Relaxed structures from a DFT study of these cases:
- the Σ3 (111)[1-10] symmetric tilt grain boundary in CsCl-type NiAl; pulled along its normal at 0 K with the lateral lattice held, 32-site bicrystal 4.0 Å across at its narrowest with boundaries 14 Å apart
- a perfect crystal of CsCl-type NiAl; pulled normal to (111) at 0 K with the lateral lattice held and no shear, in its smallest cell

They can include metastable forms, forms that only their symmetry keeps from distorting, and reference structures, such as a clean host or a free molecule. Many lattices were held, and may come from another functional. Learned potentials proposed many of the starting structures, and made any amorphous part.

A periodic cell (1 Al and 1 Ni atoms), relaxed in r2SCAN with the lattice held, which leaves a tensile stress of 29.5 GPa along z:
2
Lattice="0 -2.3368 1.9994 2.0238 1.1684 1.9994 -2.0238 1.1684 1.9994" pbc="T T T"
Ni 0 0 0
Al 0 0 2.999

A periodic cell (1 Al and 1 Ni atoms), relaxed in r2SCAN with the lattice held, which leaves a tensile stress of 29.9 GPa along z:
2
Lattice="0 -2.3368 2.049 2.0238 1.1684 2.049 -2.0238 1.1684 2.049" pbc="T T T"
Ni 0 0 0
Al 0 0 3.073

A periodic cell (1 Al and 1 Ni atoms), relaxed in r2SCAN with the lattice held, which leaves a tensile stress of 29.6 GPa along z:
2
Lattice="0 -2.3368 2.1481 2.0238 1.1684 2.1481 -2.0238 1.1684 2.1481" pbc="T T T"
Ni 0 0 0
Al 0 0 3.222

A periodic cell (1 Al and 1 Ni atoms), relaxed in r2SCAN with the lattice held, which leaves a tensile stress of 29.2 GPa along z:
2
Lattice="0 -2.3368 2.1977 2.0238 1.1684 2.1977 -2.0238 1.1684 2.1977" pbc="T T T"
Ni 0 0 0
Al 0 0 3.297

A periodic cell (1 Al and 1 Ni atoms), relaxed in r2SCAN with the lattice held, which leaves a tensile stress of 28.8 GPa along z:
2
Lattice="0 -2.3368 2.2473 2.0238 1.1684 2.2473 -2.0238 1.1684 2.2473" pbc="T T T"
Ni 0 0 0
Al 0 0 3.371

A periodic cell (1 Al and 1 Ni atoms), relaxed in r2SCAN with the lattice held, which leaves a tensile stress of 29.8 GPa along z:
2
Lattice="0 -2.3368 2.1233 2.0238 1.1684 2.1233 -2.0238 1.1684 2.1233" pbc="T T T"
Ni 0 0 0
Al 0 0 3.185

A periodic cell (1 Al and 1 Ni atoms), relaxed in r2SCAN with the lattice held, which leaves a tensile stress of 29.9 GPa along z:
2
Lattice="0 -2.3368 2.1109 2.0238 1.1684 2.1109 -2.0238 1.1684 2.1109" pbc="T T T"
Ni 0 0 0
Al 0 0 3.166

A periodic cell (1 Al and 1 Ni atoms), relaxed in PBEsol with the lattice held, which leaves a tensile stress of 0.1 GPa along z:
2
Lattice="0 -2.3375 1.6529 2.0244 1.1688 1.6529 -2.0244 1.1688 1.6529" pbc="T T T"
Ni 0 0 0
Al 0 0 2.479

A periodic cell (1 Al and 1 Ni atoms), relaxed in PBEsol with the lattice held, which leaves a tensile stress of 9.2 GPa along z:
2
Lattice="0 -2.3375 1.7025 2.0244 1.1688 1.7025 -2.0244 1.1688 1.7025" pbc="T T T"
Ni 0 0 0
Al 0 0 2.554

A periodic cell (1 Al and 1 Ni atoms), relaxed in PBEsol with the lattice held, which leaves a tensile stress of 15.8 GPa along z:
2
Lattice="0 -2.3375 1.7521 2.0244 1.1688 1.7521 -2.0244 1.1688 1.7521" pbc="T T T"
Ni 0 0 0
Al 0 0 2.628

A periodic cell (1 Al and 1 Ni atoms), relaxed in PBEsol with the lattice held, which leaves a tensile stress of 20.3 GPa along z:
2
Lattice="0 -2.3375 1.8017 2.0244 1.1688 1.8017 -2.0244 1.1688 1.8017" pbc="T T T"
Ni 0 0 0
Al 0 0 2.702

A periodic cell (1 Al and 1 Ni atoms), relaxed in PBEsol with the lattice held, which leaves a tensile stress of 23.5 GPa along z:
2
Lattice="0 -2.3375 1.8512 2.0244 1.1688 1.8512 -2.0244 1.1688 1.8512" pbc="T T T"
Ni 0 0 0
Al 0 0 2.777

A periodic cell (1 Al and 1 Ni atoms), relaxed in PBEsol with the lattice held, which leaves a tensile stress of 25.7 GPa along z:
2
Lattice="0 -2.3375 1.9008 2.0244 1.1688 1.9008 -2.0244 1.1688 1.9008" pbc="T T T"
Ni 0 0 0
Al 0 0 2.851

A periodic cell (1 Al and 1 Ni atoms), relaxed in PBEsol with the lattice held, which leaves a tensile stress of 26.9 GPa along z:
2
Lattice="0 -2.3375 1.9504 2.0244 1.1688 1.9504 -2.0244 1.1688 1.9504" pbc="T T T"
Ni 0 0 0
Al 0 0 2.926

A periodic cell (1 Al and 1 Ni atoms), relaxed in PBEsol with the lattice held, which leaves a tensile stress of 27.6 GPa along z:
2
Lattice="0 -2.3375 2 2.0244 1.1688 2 -2.0244 1.1688 2" pbc="T T T"
Ni 0 0 0
Al 0 0 3

A periodic cell (1 Al and 1 Ni atoms), relaxed in PBEsol with the lattice held, which leaves a tensile stress of 27.9 GPa along z:
2
Lattice="0 -2.3375 2.0496 2.0244 1.1688 2.0496 -2.0244 1.1688 2.0496" pbc="T T T"
Ni 0 0 0
Al 0 0 3.074

A periodic cell (1 Al and 1 Ni atoms), relaxed in PBEsol with the lattice held, which leaves a tensile stress of 27.9 GPa along z:
2
Lattice="0 -2.3375 2.0992 2.0244 1.1688 2.0992 -2.0244 1.1688 2.0992" pbc="T T T"
Ni 0 0 0
Al 0 0 3.149

A periodic cell (1 Al and 1 Ni atoms), relaxed in PBEsol with the lattice held, which leaves a tensile stress of 27.6 GPa along z:
2
Lattice="0 -2.3375 2.1488 2.0244 1.1688 2.1488 -2.0244 1.1688 2.1488" pbc="T T T"
Ni 0 0 0
Al 0 0 3.223

A periodic cell (1 Al and 1 Ni atoms), relaxed in PBEsol with the lattice held, which leaves a tensile stress of 27.4 GPa along z:
2
Lattice="0 -2.3375 2.1984 2.0244 1.1688 2.1984 -2.0244 1.1688 2.1984" pbc="T T T"
Ni 0 0 0
Al 0 0 3.298

A periodic cell (1 Al and 1 Ni atoms), relaxed in PBEsol with the lattice held, which leaves a tensile stress of 28.0 GPa along z:
2
Lattice="0 -2.3375 2.0868 2.0244 1.1688 2.0868 -2.0244 1.1688 2.0868" pbc="T T T"
Ni 0 0 0
Al 0 0 3.13

A periodic cell (1 Al and 1 Ni atoms), relaxed in RPBE with the lattice held, which leaves a tensile stress of 0.2 GPa along z:
2
Lattice="0 -2.381 1.6837 2.062 1.1905 1.6837 -2.062 1.1905 1.6837" pbc="T T T"
Ni 0 0 0
Al 0 0 2.525

A periodic cell (1 Al and 1 Ni atoms), relaxed in RPBE with the lattice held, which leaves a tensile stress of 8.0 GPa along z:
2
Lattice="0 -2.381 1.7342 2.062 1.1905 1.7342 -2.062 1.1905 1.7342" pbc="T T T"
Ni 0 0 0
Al 0 0 2.601

A periodic cell (1 Al and 1 Ni atoms), relaxed in RPBE with the lattice held, which leaves a tensile stress of 13.7 GPa along z:
2
Lattice="0 -2.381 1.7847 2.062 1.1905 1.7847 -2.062 1.1905 1.7847" pbc="T T T"
Ni 0 0 0
Al 0 0 2.677

A periodic cell (1 Al and 1 Ni atoms), relaxed in RPBE with the lattice held, which leaves a tensile stress of 17.5 GPa along z:
2
Lattice="0 -2.381 1.8352 2.062 1.1905 1.8352 -2.062 1.1905 1.8352" pbc="T T T"
Ni 0 0 0
Al 0 0 2.753

A periodic cell (1 Al and 1 Ni atoms), relaxed in RPBE with the lattice held, which leaves a tensile stress of 20.2 GPa along z:
2
Lattice="0 -2.381 1.8857 2.062 1.1905 1.8857 -2.062 1.1905 1.8857" pbc="T T T"
Ni 0 0 0
Al 0 0 2.829

A periodic cell (1 Al and 1 Ni atoms), relaxed in RPBE with the lattice held, which leaves a tensile stress of 22.0 GPa along z:
2
Lattice="0 -2.381 1.9362 2.062 1.1905 1.9362 -2.062 1.1905 1.9362" pbc="T T T"
Ni 0 0 0
Al 0 0 2.904

A periodic cell (1 Al and 1 Ni atoms), relaxed in RPBE with the lattice held, which leaves a tensile stress of 22.9 GPa along z:
2
Lattice="0 -2.381 1.9867 2.062 1.1905 1.9867 -2.062 1.1905 1.9867" pbc="T T T"
Ni 0 0 0
Al 0 0 2.98

A periodic cell (1 Al and 1 Ni atoms), relaxed in RPBE with the lattice held, which leaves a tensile stress of 23.5 GPa along z:
2
Lattice="0 -2.381 2.0372 2.062 1.1905 2.0372 -2.062 1.1905 2.0372" pbc="T T T"
Ni 0 0 0
Al 0 0 3.056

A periodic cell (1 Al and 1 Ni atoms), relaxed in RPBE with the lattice held, which leaves a tensile stress of 23.6 GPa along z:
2
Lattice="0 -2.381 2.1382 2.062 1.1905 2.1382 -2.062 1.1905 2.1382" pbc="T T T"
Ni 0 0 0
Al 0 0 3.207

A periodic cell (1 Al and 1 Ni atoms), relaxed in RPBE with the lattice held, which leaves a tensile stress of 23.3 GPa along z:
2
Lattice="0 -2.381 2.1887 2.062 1.1905 2.1887 -2.062 1.1905 2.1887" pbc="T T T"
Ni 0 0 0
Al 0 0 3.283

A periodic cell (1 Al and 1 Ni atoms), relaxed in RPBE with the lattice held, which leaves a tensile stress of 23.1 GPa along z:
2
Lattice="0 -2.381 2.2393 2.062 1.1905 2.2393 -2.062 1.1905 2.2393" pbc="T T T"
Ni 0 0 0
Al 0 0 3.359

A periodic cell (1 Al and 1 Ni atoms), relaxed in RPBE with the lattice held, which leaves a tensile stress of 23.7 GPa along z:
2
Lattice="0 -2.381 2.1004 2.062 1.1905 2.1004 -2.062 1.1905 2.1004" pbc="T T T"
Ni 0 0 0
Al 0 0 3.151
